Relaxed structures: F-43m CuI(110) on Pm-3m BaSnO3(110)

3 cells of CuI(110) on 3 of BaSnO3(110), with [1-1-2] along [1-11]; the film is strained by −2.6% and −2.6% in the plane and +2.7% along its normal. The learned potential PET-MAD placed the film on the substrate, for up to three pairs of terminations. DFT then relaxed up to 6 Å on each side of the interface, with the rest of the substrate held and the rest of the film rigid, and the same atoms of each slab alone.

The interface (21 Ba, 27 Cu, 27 I, 63 O and 21 Sn atoms), relaxed in r2SCAN+rVV10:
159
Lattice="4.1233 5.8312 0 -8.2465 5.8312 0 0 0 53.76" pbc="T T F"
O -6.184 4.471 7.113
O -2.061 4.47 7.113
O 2.063 4.471 7.113
Ba -4.122 5.684 8.121
Ba 0.001 5.684 8.121
Ba -4.122 11.515 8.121
O 0.001 2.621 8.265
O -4.122 8.452 8.265
O 0.001 8.452 8.265
Sn -2.06 2.974 8.362
Sn 2.063 2.974 8.362
Sn -2.06 8.805 8.362
O -6.185 7.136 9.56
O -2.061 7.136 9.56
O 2.062 7.136 9.56
O -2.065 4.23 9.933
O 2.058 4.23 9.933
O -2.065 10.061 9.933
O -0.001 0.017 11.192
Ba -0.002 2.889 11.243
Sn -6.185 5.826 11.196
O -4.124 5.848 11.192
Sn -2.062 5.826 11.196
O -0.001 5.848 11.192
Sn 2.061 5.826 11.196
Ba -4.126 8.72 11.243
Ba -0.003 8.72 11.243
O -2.062 1.458 12.665
O -6.185 4.373 12.665
O -2.062 4.373 12.665
O 2.062 4.373 12.665
O -6.185 7.289 12.665
O -2.062 7.289 12.665
Ba 0 0 14.123
O -4.123 2.916 14.123
Sn -2.062 2.916 14.123
O 0 2.916 14.123
Sn 2.062 2.916 14.123
Ba -4.123 5.831 14.123
Ba 0 5.831 14.123
O -4.123 8.747 14.123
Sn -2.062 8.747 14.123
O -2.062 1.458 15.581
O -6.185 4.373 15.581
O -2.062 4.373 15.581
O 2.062 4.373 15.581
O -6.185 7.289 15.581
O -2.062 7.289 15.581
O 0 0 17.038
Ba -4.123 2.916 17.038
Ba 0 2.916 17.038
Sn -6.185 5.831 17.038
O -4.123 5.831 17.038
Sn -2.062 5.831 17.038
O 0 5.831 17.038
Sn 2.062 5.831 17.038
Ba -4.123 8.747 17.038
O -2.062 1.458 18.496
O -6.185 4.373 18.496
O -2.062 4.373 18.496
O 2.062 4.373 18.496
O -6.185 7.289 18.496
O -2.062 7.289 18.496
Ba 0 0 19.954
O -4.123 2.916 19.954
Sn -2.062 2.916 19.954
O 0 2.916 19.954
Sn 2.062 2.916 19.954
Ba -4.123 5.831 19.954
Ba 0 5.831 19.954
O -4.123 8.747 19.954
Sn -2.062 8.747 19.954
O -2.062 1.458 21.412
O -6.185 4.373 21.412
O -2.062 4.373 21.412
O 2.062 4.373 21.412
O -6.185 7.289 21.412
O -2.062 7.289 21.412
Ba 0.002 2.899 22.837
Ba -4.123 8.72 22.844
Ba -0.006 8.716 22.835
Sn -6.182 5.82 22.875
Sn -2.058 5.821 22.879
O 0.003 5.849 22.862
Sn 2.051 5.832 22.886
O 4.119 5.832 22.876
O -4.127 5.855 22.874
O -2.065 4.2 24.084
O 2.053 4.302 24.238
O -2.061 10.093 24.193
O -2.063 7.134 24.488
O 2.084 7.141 24.514
O -6.21 7.164 24.474
Sn -2.075 2.99 25.683
Sn 2.05 2.951 25.72
O -4.129 8.562 25.722
Sn -2.043 8.768 25.722
O -0.002 2.711 25.781
O 0.004 8.458 25.772
Ba -4.127 11.533 25.843
Ba -4.125 5.765 25.945
Ba -0.017 5.724 26.09
O -2.142 4.535 26.841
O -6.125 4.461 26.977
O 2.107 4.342 27.119
I -2.435 7.508 28.835
Cu -2.05 10.112 28.919
Cu 2.288 4.218 29.029
I -7.951 6.094 29.281
I -0.479 3.885 29.4
Cu -1.18 6.017 30.606
I -4.622 4.659 31.018
Cu -2.236 3.758 31.235
Cu -3.465 6.961 31.214
I -5.586 8.538 31.204
Cu 3.04 5.219 31.266
I 1.152 6.974 31.291
Cu 1.187 2.353 33.286
Cu -5.753 4.32 33.327
Cu -0.257 6.245 33.264
I -7.893 5.741 33.402
I -2.378 7.671 33.417
I -0.943 3.798 33.479
Cu -2.34 3.308 35.549
I -4.47 4.741 35.548
Cu 3.158 5.252 35.549
I 1.028 6.685 35.548
Cu -3.714 7.195 35.549
I -5.844 8.628 35.548
Cu 1.096 2.336 37.724
I -1.034 3.769 37.722
Cu -5.776 4.28 37.724
I -7.906 5.713 37.722
Cu -0.278 6.223 37.724
I -2.408 7.656 37.722
Cu -2.34 3.308 39.898
I -4.47 4.741 39.896
Cu 3.158 5.252 39.898
I 1.028 6.685 39.896
Cu -3.714 7.195 39.898
I -5.844 8.628 39.896
I -0.997 3.78 42.04
I -7.869 5.724 42.04
I -2.372 7.668 42.04
Cu 1.143 2.353 42.123
Cu -5.729 4.296 42.123
Cu -0.232 6.24 42.123
I -4.354 4.783 44.205
I 1.144 6.727 44.205
I -5.728 8.671 44.205
Cu -2.053 3.418 44.377
Cu 3.444 5.362 44.377
Cu -3.428 7.306 44.377
Cu 0.362 2.058 45.355
Cu -1.012 5.946 45.355
Cu -2.386 9.833 45.355
I -1.007 3.761 46.654
I -7.879 5.705 46.654
I -2.382 7.649 46.654

The strained slab of F-43m CuI(110) alone (27 Cu and 27 I atoms), relaxed in r2SCAN+rVV10:
54
Lattice="4.1233 5.8312 0 -8.2465 5.8312 0 0 0 32" pbc="T T F"
I -1.046 3.674 7.107
I -2.46 7.605 7.057
I -7.886 5.687 7.169
Cu -1.033 5.913 8.269
Cu -2.35 9.771 8.358
Cu 0.207 1.989 8.596
Cu -2.091 3.31 9.386
Cu 3.331 5.388 9.406
Cu -3.495 7.285 9.354
I -4.367 4.746 9.533
I 1.033 6.679 9.541
I -5.767 8.665 9.509
Cu 1.095 2.309 11.576
Cu -5.771 4.256 11.605
I -1.048 3.734 11.703
I -7.914 5.686 11.706
Cu -0.308 6.196 11.658
I -2.436 7.636 11.686
Cu -2.392 3.265 13.845
I -4.522 4.698 13.844
Cu 3.106 5.209 13.845
I 0.976 6.642 13.844
Cu -3.766 7.152 13.845
I -5.896 8.585 13.844
Cu 1.044 2.293 16.02
I -1.086 3.726 16.018
Cu -5.828 4.237 16.02
I -7.958 5.67 16.018
Cu -0.33 6.181 16.02
I -2.46 7.614 16.018
Cu -2.392 3.265 18.194
I -4.522 4.698 18.192
Cu 3.106 5.209 18.194
I 0.976 6.642 18.192
Cu -3.766 7.152 18.194
I -5.896 8.585 18.192
I -1.049 3.737 20.336
I -7.921 5.681 20.336
I -2.424 7.625 20.336
Cu 1.091 2.309 20.419
Cu -5.781 4.253 20.419
Cu -0.284 6.197 20.419
I -4.406 4.74 22.501
I 1.092 6.684 22.501
I -5.78 8.628 22.501
Cu -2.105 3.375 22.673
Cu 3.392 5.319 22.673
Cu -3.48 7.263 22.673
Cu 0.31 2.015 23.651
Cu -1.064 5.903 23.651
Cu -2.439 9.79 23.651
I -1.06 3.718 24.95
I -7.932 5.662 24.95
I -2.434 7.606 24.95
